Relaxed crystal structures

Cu4TiS4 (I-42m), relaxed in r2SCAN+D4:
{"group": "I-42m", "cell": {"a": 5.392, "c": 10.497}, "sites": [["Ti", "2a", 0, 0, 0], ["Cu", "4c", 0, 0.5, 0], ["Cu", "4e", 0, 0, 0.2591], ["S", "8i", 0.2445, 0.2445, 0.1257]]}

Li3CuS2 (Ibam), relaxed in r2SCAN+D4:
{"group": "Ibam", "cell": {"a": 5.669, "b": 11.192, "c": 5.971}, "sites": [["Cu", "4c", 0, 0, 0], ["Li", "4b", 0.5, 0, 0.25], ["Li", "8g", 0, 0.2358, 0.25], ["S", "8j", 0.2725, 0.1334, 0]]}

Cu2SO4 (P-421c), relaxed in r2SCAN+D4:
{"group": "P-42_1c", "cell": {"a": 5.785, "c": 5.208}, "sites": [["S", "2a", 0, 0, 0], ["Cu", "4d", 0, 0.5, 0.8401], ["O", "8e", 0.188, 0.0899, 0.1663]]}

Cu2MoS4 (I-42m), relaxed in r2SCAN+D4:
{"group": "I-42m", "cell": {"a": 5.373, "c": 10.143}, "sites": [["Mo", "2a", 0, 0, 0], ["Cu", "4c", 0, 0.5, 0], ["S", "8i", 0.2397, 0.2397, 0.1268]]}

LiCuS (Cmme), relaxed in r2SCAN+D4:
{"group": "Cmme", "cell": {"a": 6.326, "b": 5.66, "c": 5.597}, "sites": [["Li", "4a", 0.25, 0, 0], ["Cu", "4d", 0, 0, 0.5], ["S", "4g", 0, 0.25, 0.2112]]}

YCuOS (Cmme), relaxed in r2SCAN+D4:
{"group": "Cmme", "cell": {"a": 5.415, "b": 5.405, "c": 8.745}, "sites": [["O", "4a", 0.25, 0, 0], ["Y", "4g", 0, 0.25, 0.8709], ["Cu", "4d", 0, 0, 0.5], ["S", "4g", 0, 0.25, 0.3048]]}

LiCuS (Cmcm), relaxed in r2SCAN+D4:
{"group": "Cmcm", "cell": {"a": 4.661, "b": 6.406, "c": 6.708}, "sites": [["Cu", "4a", 0, 0, 0], ["S", "4c", 0, 0.2101, 0.25], ["Li", "4c", 0, 0.5938, 0.25]]}

Li4Cu2S3 (Fmmm), relaxed in r2SCAN+D4:
{"group": "Fmmm", "cell": {"a": 5.959, "b": 5.668, "c": 17.073}, "sites": [["S", "4a", 0, 0, 0], ["S", "8i", 0, 0, 0.345], ["Li", "16j", 0.25, 0.25, 0.0824], ["Cu", "8c", 0, 0.25, 0.25]]}

AcCuOS (Cmme), relaxed in r2SCAN+D4:
{"group": "Cmme", "cell": {"a": 5.88, "b": 5.859, "c": 8.973}, "sites": [["O", "4a", 0.25, 0, 0], ["Ac", "4g", 0, 0.25, 0.8546], ["Cu", "4d", 0, 0, 0.5], ["S", "4g", 0, 0.25, 0.3228]]}

Cu2O2S (I-4), relaxed in r2SCAN+D4:
{"group": "I-4", "cell": {"a": 8.054, "c": 4.356}, "sites": [["S", "2a", 0, 0, 0], ["S", "2d", 0, 0.5, 0.75], ["O", "8g", 0.0957, 0.1181, 0.1912], ["Cu", "8g", 0.035, 0.3089, 0.4211]]}

Cu4O(SO4) (I-4), relaxed in r2SCAN+D4:
{"group": "I-4", "cell": {"a": 7.499, "c": 4.287}, "sites": [["S", "2a", 0, 0, 0], ["O", "2d", 0, 0.5, 0.75], ["O", "8g", 0.1053, 0.1251, 0.1952], ["Cu", "8g", 0.038, 0.3248, 0.4492]]}

Cu2O2S (I-4), relaxed in r2SCAN:
{"group": "I-4", "cell": {"a": 8.124, "c": 4.371}, "sites": [["S", "2a", 0, 0, 0], ["S", "2d", 0, 0.5, 0.75], ["O", "8g", 0.0913, 0.1199, 0.1909], ["Cu", "8g", 0.0318, 0.3096, 0.4207]]}
